Relaxed structures from a DFT study of interstitial F at the basal ⟨a⟩ edge dislocation in Ru (P63/mmc)

They can include metastable forms and reference structures, such as a clean host or a free molecule. Learned potentials proposed many of the starting structures, and made any amorphous part.

The defect in the dipole's cell (FRu744), relaxed in PBEsol with the first 503 atoms held:
745
Lattice="41.8698 0 0 0.0729 25.5336 2.3305 0 0 9.3219" pbc="T T T"
Ru 9.901 5.577 0.554
Ru 4.471 1.298 0.74
Ru 15.733 1.311 0.733
Ru 7.262 1.406 0.698
Ru 10.095 1.443 0.69
Ru 12.938 1.419 0.696
Ru 4.173 5.471 0.749
Ru 16.022 5.474 0.738
Ru 7.103 5.578 0.681
Ru 13.245 5.621 0.669
Ru 21.319 1.009 0.784
Ru 40.768 1.008 0.784
Ru 1.676 1.15 0.764
Ru 18.534 1.159 0.763
Ru 32.416 4.92 0.789
Ru 26.981 4.971 0.786
Ru 35.134 4.976 0.785
Ru 24.264 5.072 0.781
Ru 37.849 5.077 0.781
Ru 21.541 5.201 0.775
Ru 40.57 5.202 0.775
Ru 1.43 5.335 0.768
Ru 18.815 5.339 0.767
Ru 8.628 3.496 1.405
Ru 11.547 3.532 1.365
Ru 0.19 3.17 1.537
Ru 20.036 3.173 1.536
Ru 2.963 3.311 1.514
Ru 17.249 3.324 1.504
Ru 5.788 3.47 1.456
Ru 14.428 3.473 1.461
Ru 31.063 7.032 1.546
Ru 25.691 7.139 1.548
Ru 28.376 7.061 1.546
Ru 33.751 7.065 1.547
Ru 36.436 7.144 1.549
Ru 23.187 11.537 1.545
Ru 38.963 11.541 1.546
Ru 22.799 3.031 1.552
Ru 39.3 3.033 1.553
Ru 23.013 7.254 1.551
Ru 39.115 7.257 1.551
Ru 20.35 7.39 1.56
Ru 41.782 7.389 1.557
Ru 2.553 7.53 1.575
Ru 17.712 7.539 1.58
Ru 5.15 7.698 1.622
Ru 15.136 7.723 1.636
Ru 20.576 11.691 1.563
Ru 41.578 11.687 1.561
Ru 2.316 11.837 1.58
Ru 17.971 11.848 1.583
Ru 4.92 11.984 1.602
Ru 15.368 11.998 1.605
Ru 7.533 12.089 1.621
Ru 10.146 12.115 1.636
Ru 12.755 12.094 1.623
Ru 20.738 16.004 1.55
Ru 41.43 16 1.55
Ru 2.19 16.139 1.56
Ru 18.112 16.15 1.561
Ru 4.835 16.262 1.568
Ru 7.493 16.35 1.574
Ru 15.468 16.273 1.569
Ru 10.153 16.38 1.577
Ru 12.812 16.356 1.575
Ru 7.663 7.888 1.708
Ru 12.62 7.874 1.74
Ru 10.159 7.818 1.769
Ru 11.422 5.6 2.842
Ru 8.68 5.588 2.918
Ru 8.665 1.425 3.028
Ru 11.523 1.447 3.008
Ru 14.332 1.374 3.049
Ru 5.598 5.536 3.048
Ru 0.287 1.079 3.105
Ru 19.927 1.083 3.104
Ru 3.072 1.224 3.084
Ru 17.135 1.235 3.081
Ru 5.876 1.366 3.051
Ru 28.34 4.937 3.118
Ru 33.775 4.941 3.117
Ru 25.622 5.018 3.114
Ru 36.492 5.023 3.114
Ru 22.904 5.135 3.109
Ru 39.209 5.138 3.109
Ru 0.062 5.268 3.103
Ru 20.179 5.269 3.102
Ru 2.804 5.402 3.094
Ru 17.424 5.408 3.087
Ru 14.637 5.551 3.055
Ru 28.409 9.181 3.082
Ru 31.069 9.156 3.08
Ru 33.728 9.185 3.083
Ru 25.753 9.265 3.088
Ru 36.386 9.271 3.089
Ru 23.11 9.389 3.096
Ru 39.031 9.393 3.096
Ru 20.483 9.535 3.108
Ru 41.662 9.532 3.106
Ru 2.405 9.682 3.123
Ru 17.877 9.694 3.126
Ru 20.646 13.848 3.094
Ru 41.514 13.845 3.095
Ru 2.259 13.991 3.11
Ru 18.035 14.002 3.112
Ru 4.883 14.128 3.126
Ru 15.413 14.139 3.127
Ru 7.516 14.218 3.138
Ru 12.781 14.225 3.141
Ru 10.149 14.255 3.145
Ru 2.106 18.274 3.105
Ru 18.208 18.285 3.106
Ru 4.784 18.389 3.108
Ru 15.529 18.399 3.109
Ru 7.47 18.469 3.11
Ru 10.157 18.503 3.111
Ru 12.845 18.476 3.11
Ru 1.918 22.499 3.104
Ru 18.419 22.509 3.104
Ru 4.67 22.621 3.091
Ru 15.664 22.633 3.09
Ru 7.418 22.709 3.08
Ru 10.166 22.745 3.076
Ru 12.916 22.717 3.08
Ru 4.992 9.849 3.151
Ru 15.295 9.866 3.158
Ru 7.577 9.971 3.202
Ru 10.145 9.992 3.228
Ru 12.716 9.982 3.209
Ru 10.095 3.496 3.707
Ru 12.965 3.523 3.729
Ru 4.374 3.387 3.818
Ru 15.847 3.402 3.819
Ru 7.219 3.535 3.766
Ru 6.004 24.78 3.836
Ru 14.339 24.794 3.835
Ru 8.776 24.852 3.818
Ru 11.563 24.857 3.816
Ru 24.178 2.965 3.89
Ru 37.924 2.969 3.89
Ru 21.42 3.101 3.875
Ru 40.679 3.101 3.876
Ru 1.574 3.241 3.858
Ru 18.645 3.248 3.851
Ru 29.719 7.038 3.877
Ru 32.407 7.041 3.877
Ru 27.032 7.095 3.877
Ru 35.094 7.098 3.878
Ru 24.351 7.192 3.88
Ru 37.776 7.198 3.88
Ru 21.679 7.32 3.885
Ru 40.451 7.322 3.884
Ru 1.236 7.458 3.894
Ru 19.028 7.463 3.896
Ru 3.858 7.61 3.922
Ru 16.419 7.627 3.931
Ru 24.496 11.463 3.868
Ru 37.652 11.47 3.869
Ru 21.881 11.614 3.884
Ru 40.271 11.614 3.884
Ru 1.012 11.762 3.901
Ru 19.273 11.769 3.903
Ru 3.618 11.914 3.922
Ru 16.671 11.926 3.925
Ru 6.225 12.043 3.942
Ru 14.065 12.057 3.946
Ru 0.873 16.07 3.886
Ru 19.427 16.079 3.886
Ru 3.511 16.205 3.895
Ru 16.792 16.215 3.895
Ru 6.163 16.311 3.901
Ru 14.141 16.321 3.902
Ru 8.823 16.374 3.906
Ru 11.482 16.376 3.906
Ru 0.649 20.329 3.881
Ru 19.677 20.339 3.882
Ru 3.369 20.455 3.876
Ru 16.955 20.466 3.876
Ru 6.086 20.557 3.871
Ru 8.803 20.618 3.868
Ru 11.521 20.618 3.868
Ru 14.239 20.567 3.871
Ru 0.451 24.524 3.873
Ru 19.899 24.53 3.872
Ru 3.228 24.663 3.855
Ru 17.116 24.674 3.852
Ru 6.408 7.809 3.983
Ru 13.884 7.835 4.021
Ru 8.841 12.116 3.961
Ru 11.449 12.112 3.962
Ru 8.9 7.882 4.086
Ru 11.399 7.853 4.086
Ru 10.269 5.571 5.209
Ru 13.051 5.58 5.301
Ru 21.319 1.009 5.445
Ru 40.768 1.008 5.445
Ru 1.677 1.151 5.426
Ru 18.533 1.158 5.423
Ru 4.471 1.296 5.399
Ru 15.732 1.314 5.398
Ru 7.263 1.408 5.362
Ru 10.099 1.441 5.35
Ru 12.938 1.415 5.354
Ru 29.699 4.918 5.45
Ru 32.417 4.917 5.449
Ru 26.981 4.971 5.446
Ru 35.133 4.976 5.447
Ru 24.264 5.072 5.442
Ru 37.85 5.078 5.442
Ru 21.542 5.2 5.436
Ru 40.57 5.203 5.437
Ru 1.424 5.335 5.429
Ru 18.805 5.34 5.428
Ru 4.2 5.466 5.408
Ru 16.055 5.485 5.403
Ru 6.974 5.611 5.356
Ru 27.08 9.217 5.416
Ru 29.738 9.161 5.411
Ru 32.398 9.161 5.412
Ru 35.058 9.222 5.416
Ru 24.429 9.324 5.422
Ru 37.711 9.328 5.423
Ru 21.794 9.461 5.431
Ru 40.349 9.462 5.431
Ru 1.101 9.605 5.444
Ru 19.177 9.613 5.447
Ru 21.949 13.77 5.415
Ru 40.21 13.77 5.416
Ru 0.951 13.918 5.433
Ru 19.341 13.926 5.434
Ru 3.57 14.062 5.449
Ru 0.77 18.21 5.434
Ru 19.542 18.219 5.433
Ru 3.444 18.335 5.437
Ru 16.87 18.346 5.438
Ru 6.126 18.435 5.439
Ru 14.188 18.442 5.44
Ru 8.813 18.493 5.441
Ru 11.502 18.498 5.441
Ru 0.54 22.431 5.442
Ru 19.799 22.439 5.442
Ru 3.295 22.563 5.428
Ru 17.041 22.574 5.428
Ru 6.044 22.671 5.416
Ru 8.793 22.734 5.408
Ru 11.54 22.739 5.406
Ru 14.29 22.681 5.415
Ru 3.703 9.761 5.466
Ru 16.585 9.782 5.469
Ru 6.28 9.925 5.505
Ru 14.003 9.938 5.516
Ru 16.725 14.076 5.45
Ru 6.198 14.183 5.463
Ru 8.833 14.246 5.474
Ru 14.098 14.19 5.466
Ru 11.465 14.251 5.474
Ru 8.864 9.995 5.552
Ru 11.425 9.997 5.553
Ru 8.654 3.524 6.037
Ru 5.778 3.46 6.131
Ru 11.563 3.492 6.06
Ru 14.411 3.491 6.104
Ru 10.173 24.868 6.145
Ru 22.8 3.03 6.213
Ru 39.301 3.033 6.214
Ru 0.189 3.17 6.199
Ru 20.034 3.174 6.195
Ru 2.968 3.313 6.171
Ru 17.253 3.323 6.17
Ru 31.063 7.032 6.207
Ru 25.691 7.139 6.209
Ru 28.375 7.061 6.207
Ru 33.75 7.065 6.208
Ru 36.436 7.144 6.209
Ru 23.013 7.254 6.212
Ru 39.115 7.258 6.212
Ru 20.35 7.39 6.219
Ru 41.782 7.389 6.219
Ru 2.556 7.528 6.234
Ru 17.717 7.541 6.242
Ru 23.187 11.538 6.206
Ru 38.963 11.541 6.207
Ru 20.576 11.691 6.224
Ru 41.578 11.687 6.222
Ru 2.316 11.837 6.241
Ru 17.971 11.849 6.244
Ru 20.739 16.005 6.21
Ru 41.43 15.999 6.211
Ru 2.19 16.139 6.221
Ru 18.112 16.15 6.222
Ru 4.835 16.262 6.229
Ru 7.493 16.349 6.235
Ru 15.468 16.273 6.23
Ru 10.152 16.38 6.238
Ru 12.812 16.356 6.235
Ru 2.01 20.394 6.209
Ru 18.316 20.404 6.209
Ru 4.727 20.509 6.204
Ru 15.597 20.52 6.204
Ru 7.445 20.594 6.2
Ru 10.162 20.626 6.198
Ru 12.879 20.6 6.2
Ru 21.291 24.456 6.213
Ru 40.931 24.453 6.213
Ru 1.84 24.595 6.194
Ru 18.507 24.604 6.193
Ru 4.617 24.726 6.174
Ru 15.727 24.736 6.174
Ru 7.388 24.823 6.159
Ru 12.949 24.831 6.153
Ru 5.148 7.696 6.282
Ru 15.139 7.734 6.302
Ru 4.92 11.984 6.263
Ru 15.369 11.998 6.266
Ru 7.533 12.088 6.28
Ru 10.145 12.115 6.297
Ru 12.755 12.094 6.286
Ru 10.139 7.82 6.431
Ru 7.669 7.877 6.381
Ru 12.633 7.89 6.387
Ru 8.727 5.606 7.514
Ru 11.46 5.591 7.553
Ru 3.073 1.223 7.745
Ru 17.135 1.237 7.741
Ru 5.872 1.363 7.715
Ru 8.673 1.441 7.674
Ru 11.529 1.432 7.689
Ru 14.325 1.382 7.705
Ru 5.578 5.539 7.727
Ru 14.614 5.551 7.693
Ru 28.409 9.181 7.743
Ru 31.068 9.156 7.74
Ru 33.728 9.184 7.744
Ru 25.753 9.266 7.749
Ru 7.418 22.709 7.742
Ru 10.167 22.744 7.737
Ru 12.915 22.716 7.74
Ru 0.286 1.079 7.766
Ru 19.926 1.083 7.765
Ru 28.34 4.937 7.779
Ru 33.775 4.941 7.779
Ru 25.622 5.018 7.775
Ru 36.492 5.023 7.775
Ru 22.904 5.135 7.77
Ru 39.209 5.138 7.77
Ru 0.06 5.268 7.764
Ru 20.178 5.269 7.763
Ru 2.807 5.401 7.752
Ru 17.427 5.41 7.752
Ru 36.386 9.271 7.75
Ru 23.109 9.389 7.757
Ru 39.031 9.393 7.757
Ru 20.483 9.535 7.768
Ru 41.662 9.532 7.768
Ru 2.405 9.682 7.783
Ru 17.878 9.694 7.788
Ru 4.992 9.846 7.812
Ru 15.296 9.871 7.82
Ru 20.646 13.849 7.755
Ru 41.515 13.844 7.756
Ru 2.259 13.991 7.771
Ru 18.035 14.002 7.772
Ru 4.883 14.127 7.786
Ru 15.413 14.14 7.789
Ru 7.516 14.219 7.8
Ru 12.781 14.225 7.801
Ru 10.149 14.255 7.806
Ru 2.105 18.275 7.767
Ru 18.207 18.285 7.767
Ru 4.785 18.389 7.769
Ru 15.53 18.399 7.77
Ru 7.469 18.47 7.771
Ru 10.158 18.503 7.772
Ru 12.845 18.476 7.771
Ru 1.919 22.499 7.765
Ru 18.419 22.508 7.765
Ru 4.671 22.622 7.751
Ru 15.664 22.633 7.752
Ru 7.572 9.978 7.861
Ru 10.147 9.992 7.889
Ru 12.711 9.979 7.872
Ru 7.233 3.523 8.403
Ru 10.09 3.501 8.373
Ru 12.978 3.547 8.415
Ru 21.419 3.101 8.536
Ru 40.678 3.101 8.538
Ru 1.576 3.241 8.517
Ru 18.647 3.249 8.515
Ru 4.365 3.387 8.488
Ru 15.836 3.402 8.469
Ru 29.719 7.039 8.538
Ru 32.407 7.04 8.538
Ru 27.032 7.094 8.539
Ru 35.094 7.1 8.539
Ru 24.351 7.193 8.541
Ru 37.776 7.197 8.541
Ru 21.679 7.32 8.545
Ru 40.451 7.322 8.545
Ru 24.496 11.464 8.529
Ru 37.652 11.469 8.53
Ru 21.881 11.613 8.545
Ru 40.271 11.614 8.545
Ru 0.873 16.071 8.547
Ru 19.428 16.078 8.547
Ru 0.649 20.33 8.542
Ru 19.678 20.338 8.543
Ru 3.37 20.455 8.537
Ru 16.956 20.466 8.537
Ru 6.086 20.557 8.532
Ru 8.803 20.615 8.529
Ru 11.521 20.622 8.529
Ru 14.238 20.566 8.532
Ru 0.45 24.524 8.534
Ru 19.899 24.531 8.533
Ru 3.229 24.663 8.515
Ru 17.116 24.675 8.513
Ru 6.003 24.781 8.498
Ru 8.778 24.85 8.479
Ru 14.338 24.793 8.495
Ru 11.565 24.858 8.479
Ru 24.178 2.964 8.551
Ru 37.923 2.969 8.551
Ru 1.237 7.458 8.554
Ru 19.03 7.463 8.559
Ru 3.858 7.607 8.583
Ru 16.42 7.631 8.595
Ru 1.012 11.762 8.562
Ru 19.273 11.769 8.564
Ru 3.618 11.912 8.583
Ru 16.671 11.928 8.587
Ru 6.224 12.047 8.604
Ru 8.841 12.112 8.62
Ru 11.449 12.118 8.625
Ru 14.064 12.053 8.607
Ru 3.511 16.204 8.556
Ru 16.792 16.216 8.557
Ru 6.163 16.312 8.562
Ru 14.141 16.32 8.564
Ru 8.823 16.373 8.567
Ru 11.483 16.377 8.567
Ru 6.411 7.811 8.66
Ru 13.888 7.837 8.66
Ru 8.905 7.877 8.739
Ru 11.405 7.865 8.753
Ru 27.08 9.218 10.076
Ru 29.738 9.159 10.072
Ru 32.398 9.162 10.073
Ru 35.058 9.221 10.077
Ru 24.429 9.323 10.083
Ru 37.71 9.328 10.084
Ru 21.794 9.461 10.093
Ru 40.349 9.461 10.092
Ru 1.102 9.605 10.105
Ru 19.177 9.613 10.107
Ru 3.701 9.763 10.126
Ru 16.581 9.779 10.133
Ru 21.949 13.771 10.076
Ru 40.21 13.77 10.077
Ru 0.951 13.918 10.094
Ru 19.341 13.926 10.095
Ru 3.57 14.063 10.11
Ru 16.725 14.075 10.112
Ru 6.198 14.181 10.124
Ru 8.833 14.248 10.134
Ru 11.465 14.249 10.136
Ru 14.098 14.192 10.126
Ru 0.77 18.21 10.094
Ru 19.542 18.219 10.095
Ru 3.444 18.335 10.098
Ru 16.87 18.346 10.099
Ru 6.126 18.434 10.101
Ru 14.188 18.444 10.101
Ru 8.813 18.495 10.102
Ru 11.502 18.497 10.102
Ru 0.54 22.431 10.102
Ru 19.8 22.439 10.104
Ru 3.295 22.563 10.089
Ru 17.041 22.575 10.089
Ru 6.044 22.671 10.077
Ru 8.793 22.735 10.068
Ru 11.541 22.739 10.069
Ru 14.289 22.68 10.076
Ru 6.283 9.923 10.167
Ru 14.004 9.938 10.177
Ru 8.863 10.001 10.21
Ru 11.424 9.991 10.218
Ru 4.617 24.724 10.837
Ru 15.725 24.739 10.833
Ru 7.392 24.823 10.816
Ru 12.953 24.833 10.817
Ru 10.167 24.869 10.807
Ru 2.01 20.394 10.87
Ru 18.316 20.404 10.87
Ru 4.728 20.509 10.865
Ru 15.597 20.52 10.865
Ru 7.445 20.593 10.861
Ru 10.162 20.626 10.859
Ru 12.88 20.6 10.861
Ru 21.292 24.456 10.874
Ru 40.932 24.453 10.874
Ru 1.84 24.595 10.855
Ru 18.506 24.604 10.854
Ru 29.652 0.637 0.789
Ru 32.436 0.635 0.787
Ru 26.865 0.759 0.794
Ru 35.218 0.754 0.794
Ru 24.086 0.879 0.792
Ru 37.998 0.879 0.791
Ru 29.702 4.908 0.782
Ru 28.436 11.3 1.532
Ru 31.073 11.27 1.529
Ru 33.712 11.302 1.533
Ru 25.806 11.404 1.539
Ru 36.342 11.406 1.539
Ru 28.505 15.541 1.526
Ru 31.088 15.492 1.523
Ru 33.661 15.559 1.521
Ru 25.937 15.7 1.542
Ru 36.233 15.699 1.541
Ru 23.348 15.85 1.548
Ru 38.822 15.851 1.547
Ru 28.309 2.814 1.56
Ru 31.052 2.76 1.56
Ru 33.792 2.814 1.561
Ru 25.552 2.913 1.557
Ru 36.546 2.913 1.557
Ru 28.633 17.67 3.031
Ru 33.547 17.668 3.045
Ru 31.051 0.62 3.117
Ru 28.266 0.7 3.133
Ru 33.812 0.69 3.135
Ru 25.478 0.815 3.124
Ru 36.607 0.813 3.124
Ru 22.7 0.947 3.117
Ru 39.385 0.945 3.117
Ru 31.057 4.902 3.112
Ru 28.46 13.429 3.071
Ru 31.078 13.385 3.069
Ru 33.699 13.43 3.067
Ru 25.855 13.548 3.077
Ru 36.304 13.549 3.075
Ru 23.254 13.695 3.084
Ru 38.906 13.695 3.083
Ru 31.094 17.613 3.051
Ru 26.09 17.848 3.081
Ru 36.091 17.847 3.078
Ru 23.5 18.005 3.097
Ru 38.683 18.003 3.094
Ru 20.865 18.143 3.102
Ru 41.318 18.139 3.101
Ru 29.397 21.982 3.125
Ru 32.803 21.977 3.105
Ru 26.696 22.106 3.137
Ru 35.501 22.104 3.137
Ru 23.902 22.233 3.122
Ru 38.305 22.232 3.118
Ru 21.162 22.37 3.113
Ru 41.045 22.366 3.113
Ru 31.111 20.124 3.217
Ru 29.795 15.498 3.841
Ru 32.373 15.496 3.84
Ru 31.113 24.014 3.847
Ru 29.685 2.779 3.892
Ru 32.418 2.777 3.893
Ru 26.932 2.859 3.889
Ru 35.167 2.857 3.89
Ru 27.119 11.345 3.867
Ru 29.754 11.277 3.861
Ru 32.393 11.278 3.861
Ru 35.028 11.348 3.866
Ru 27.221 15.62 3.865
Ru 34.948 15.62 3.859
Ru 24.645 15.775 3.875
Ru 37.527 15.775 3.875
Ru 22.045 15.926 3.88
Ru 40.125 15.924 3.88
Ru 27.775 19.916 3.946
Ru 34.39 19.919 3.931
Ru 25.093 20.077 3.901
Ru 37.104 20.074 3.897
Ru 22.367 20.2 3.89
Ru 39.826 20.197 3.888
Ru 28.226 24.143 3.902
Ru 33.981 24.134 3.903
Ru 25.443 24.259 3.886
Ru 36.774 24.256 3.883
Ru 22.662 24.393 3.885
Ru 39.557 24.392 3.884
Ru 29.769 13.394 5.399
Ru 32.39 13.394 5.399
Ru 27.157 13.488 5.403
Ru 35.005 13.484 5.399
Ru 24.556 13.62 5.409
Ru 37.604 13.621 5.41
Ru 32.324 17.542 5.37
Ru 29.856 17.555 5.358
Ru 27.364 17.765 5.4
Ru 34.822 17.756 5.38
Ru 24.804 17.93 5.422
Ru 37.381 17.93 5.419
Ru 22.186 18.074 5.428
Ru 39.997 18.072 5.428
F 31.092 19.933 5.409
Ru 31.102 22.039 5.436
Ru 22.535 22.302 5.447
Ru 39.671 22.3 5.446
Ru 29.664 0.637 5.454
Ru 32.418 0.633 5.456
Ru 26.87 0.75 5.454
Ru 35.209 0.74 5.455
Ru 24.088 0.879 5.452
Ru 37.997 0.879 5.451
Ru 28.11 22.027 5.477
Ru 34.087 22.013 5.483
Ru 25.291 22.17 5.459
Ru 36.917 22.169 5.452
Ru 28.31 2.808 6.219
Ru 31.05 2.771 6.223
Ru 33.79 2.806 6.22
Ru 25.554 2.911 6.217
Ru 36.543 2.91 6.216
Ru 28.435 11.303 6.194
Ru 31.074 11.265 6.192
Ru 33.712 11.301 6.195
Ru 25.806 11.402 6.199
Ru 36.343 11.404 6.2
Ru 28.509 15.549 6.187
Ru 31.083 15.465 6.175
Ru 33.666 15.535 6.181
Ru 25.935 15.693 6.204
Ru 36.237 15.693 6.202
Ru 38.824 15.849 6.208
Ru 23.347 15.851 6.209
Ru 26.443 20.01 6.244
Ru 35.758 20.006 6.226
Ru 23.71 20.133 6.225
Ru 38.484 20.132 6.22
Ru 21.017 20.267 6.216
Ru 41.176 20.263 6.215
Ru 32.534 24.016 6.244
Ru 29.68 24.053 6.215
Ru 26.845 24.187 6.22
Ru 35.367 24.179 6.217
Ru 24.05 24.326 6.216
Ru 38.168 24.325 6.214
Ru 29.055 19.781 6.35
Ru 33.128 19.756 6.356
Ru 28.463 13.428 7.734
Ru 31.081 13.384 7.733
Ru 33.698 13.429 7.734
Ru 25.857 13.546 7.737
Ru 36.305 13.544 7.735
Ru 23.254 13.695 7.745
Ru 38.907 13.695 7.745
Ru 28.618 17.632 7.729
Ru 31.136 17.617 7.654
Ru 33.584 17.618 7.72
Ru 26.097 17.848 7.74
Ru 36.099 17.848 7.735
Ru 31.043 0.62 7.784
Ru 28.265 0.691 7.784
Ru 33.82 0.681 7.776
Ru 25.477 0.818 7.783
Ru 36.608 0.814 7.784
Ru 22.699 0.946 7.778
Ru 39.386 0.945 7.778
Ru 31.057 4.897 7.775
Ru 23.498 18.004 7.756
Ru 38.686 18.005 7.756
Ru 20.864 18.143 7.763
Ru 41.318 18.138 7.761
Ru 29.564 21.951 7.798
Ru 26.676 22.105 7.791
Ru 35.529 22.1 7.78
Ru 23.912 22.235 7.783
Ru 38.29 22.233 7.783
Ru 21.16 22.371 7.774
Ru 41.047 22.367 7.772
Ru 32.537 21.857 7.852
Ru 26.933 2.858 8.548
Ru 35.165 2.857 8.548
Ru 27.119 11.348 8.528
Ru 29.754 11.277 8.524
Ru 32.393 11.279 8.524
Ru 35.029 11.349 8.529
Ru 29.803 15.509 8.506
Ru 32.375 15.509 8.51
Ru 27.221 15.612 8.532
Ru 34.958 15.603 8.533
Ru 24.644 15.774 8.537
Ru 37.528 15.774 8.535
Ru 22.046 15.927 8.542
Ru 40.127 15.925 8.542
Ru 22.371 20.202 8.55
Ru 39.829 20.2 8.548
Ru 28.259 24.112 8.538
Ru 33.934 24.079 8.531
Ru 25.441 24.26 8.549
Ru 36.774 24.259 8.548
Ru 22.665 24.393 8.545
Ru 39.553 24.39 8.543
Ru 29.681 2.777 8.552
Ru 32.422 2.778 8.554
Ru 34.399 19.923 8.569
Ru 27.869 19.966 8.586
Ru 25.071 20.069 8.562
Ru 37.105 20.073 8.557
Ru 31.099 24.008 8.579
Ru 30.611 19.819 8.704
Ru 29.883 17.595 10.026
Ru 32.288 17.633 9.99
Ru 27.372 17.783 10.049
Ru 29.771 13.405 10.063
Ru 32.391 13.403 10.062
Ru 27.158 13.484 10.064
Ru 35.001 13.488 10.067
Ru 24.556 13.621 10.071
Ru 37.604 13.621 10.07
Ru 34.814 17.788 10.055
Ru 24.806 17.935 10.08
Ru 37.376 17.932 10.078
Ru 22.187 18.073 10.091
Ru 39.996 18.072 10.09
Ru 34.153 22.02 10.105
Ru 28.061 22.051 10.123
Ru 25.295 22.17 10.12
Ru 36.908 22.172 10.119
Ru 22.532 22.302 10.108
Ru 39.676 22.3 10.106
Ru 31.077 21.754 10.345
Ru 33.089 19.84 10.887
Ru 29.118 19.86 10.912
Ru 26.435 20.005 10.906
Ru 35.771 20.002 10.906
Ru 23.714 20.136 10.885
Ru 38.481 20.134 10.879
Ru 21.018 20.266 10.878
Ru 41.177 20.262 10.876
Ru 29.675 24.045 10.876
Ru 32.547 24.045 10.868
Ru 26.837 24.201 10.883
Ru 35.375 24.193 10.879
Ru 24.05 24.325 10.877
Ru 38.168 24.324 10.876
